Relaxed surfaces of TcNb3 (Fm-3m)

Miller indices refer to the conventional cell with roughly a = 6.5 Å. A slab's termination, or an adsorbate's site, needn't be the most stable one. Unless it was free, the lattice is the bulk crystal's, which may come from another functional.

A (110) slab (12 Nb and 4 Tc atoms), relaxed in r2SCAN:
16
Lattice="4.5669 0 0 0 6.4585 0 0 0 21.6303" pbc="T T F"
Nb 0 3.229 7.323
Nb 2.283 1.592 7.453
Nb 2.283 4.866 7.453
Tc 0 0 7.584
Tc 2.283 3.229 9.612
Nb 2.283 0 9.695
Nb 0 1.628 9.663
Nb 0 4.831 9.663
Nb 0 3.229 11.935
Tc 0 0 12.018
Nb 2.283 1.601 11.968
Nb 2.283 4.857 11.968
Tc 2.283 3.229 14.046
Nb 0 1.637 14.177
Nb 0 4.822 14.177
Nb 2.283 0 14.307

A (110) slab with O added as an adsorbate (24 Nb, 1 O and 8 Tc atoms), relaxed in r2SCAN with the first 16 atoms held:
33
Lattice="4.5669 6.4585 0 -4.5669 6.4585 0 0 0 21.6303" pbc="T T F"
Nb 0 3.229 6.073
Nb 0 9.688 6.073
Nb -2.283 4.866 6.203
Nb 2.283 4.866 6.203
Nb -2.283 8.051 6.203
Nb 2.283 8.051 6.203
Tc 0 0 6.334
Tc 0 6.459 6.334
Nb 0 1.628 8.413
Tc -2.283 3.229 8.362
Tc 2.283 3.229 8.362
Nb 0 4.831 8.413
Nb -2.283 6.459 8.445
Nb 2.283 6.459 8.445
Nb 0 8.087 8.413
Nb 0 11.289 8.413
Nb 0 3.196 10.661
Nb -2.273 4.856 10.728
Nb 2.273 4.856 10.728
Nb -2.273 8.061 10.728
Nb 2.273 8.061 10.728
Nb 0 9.721 10.661
Tc 0 0 10.794
Tc 0 6.458 10.765
Tc -2.284 3.23 12.808
Tc 2.284 3.23 12.808
Nb 0 1.623 12.933
Nb 0 11.295 12.934
Nb 0 4.789 12.975
Nb 0 8.128 12.975
Nb -2.252 6.459 13.088
Nb 2.252 6.459 13.088
O 0 6.459 14.119

A (110) slab (24 Nb and 8 Tc atoms), relaxed in HSE06+D4 with the first 16 atoms held:
32
Lattice="4.5669 6.4585 0 -4.5669 6.4585 0 0 0 21.6303" pbc="T T F"
Nb 0 3.229 6.073
Nb 0 9.688 6.073
Nb -2.283 4.866 6.203
Nb 2.283 4.866 6.203
Nb -2.283 8.051 6.203
Nb 2.283 8.051 6.203
Tc 0 0 6.334
Tc 0 6.459 6.334
Nb 0 1.628 8.413
Tc -2.283 3.229 8.362
Tc 2.283 3.229 8.362
Nb 0 4.831 8.413
Nb -2.283 6.459 8.445
Nb 2.283 6.459 8.445
Nb 0 8.087 8.413
Nb 0 11.289 8.413
Tc 0 0 10.717
Nb 0 3.229 10.662
Nb -2.283 4.858 10.684
Nb 2.283 4.858 10.684
Tc 0 6.459 10.717
Nb -2.283 8.059 10.684
Nb 2.283 8.059 10.684
Nb 0 9.688 10.662
Tc -2.283 3.229 12.72
Tc 2.283 3.229 12.72
Nb 0 1.643 12.843
Nb 0 4.816 12.843
Nb 0 8.102 12.843
Nb 0 11.274 12.843
Nb -2.283 6.459 12.99
Nb 2.283 6.459 12.99

A (110) slab with O added as an adsorbate (24 Nb, 1 O and 8 Tc atoms), relaxed in HSE06+D4 with the first 16 atoms held:
33
Lattice="4.5669 6.4585 0 -4.5669 6.4585 0 0 0 21.6303" pbc="T T F"
Nb 0 3.229 6.073
Nb 0 9.688 6.073
Nb -2.283 4.866 6.203
Nb 2.283 4.866 6.203
Nb -2.283 8.051 6.203
Nb 2.283 8.051 6.203
Tc 0 0 6.334
Tc 0 6.459 6.334
Nb 0 1.628 8.413
Tc -2.283 3.229 8.362
Tc 2.283 3.229 8.362
Nb 0 4.831 8.413
Nb -2.283 6.459 8.445
Nb 2.283 6.459 8.445
Nb 0 8.087 8.413
Nb 0 11.289 8.413
Nb 0 3.189 10.63
Nb 0 9.728 10.63
Tc 0 0 10.742
Nb -2.268 4.855 10.689
Nb 2.268 4.855 10.689
Tc 0 6.458 10.711
Nb -2.268 8.063 10.689
Nb 2.268 8.063 10.689
Tc -2.284 3.23 12.738
Tc 2.284 3.23 12.738
Nb 0 1.626 12.836
Nb 0 11.292 12.837
Nb 0 4.789 12.902
Nb 0 8.129 12.902
Nb -2.239 6.459 13.02
Nb 2.239 6.459 13.02
O 0 6.459 14.015
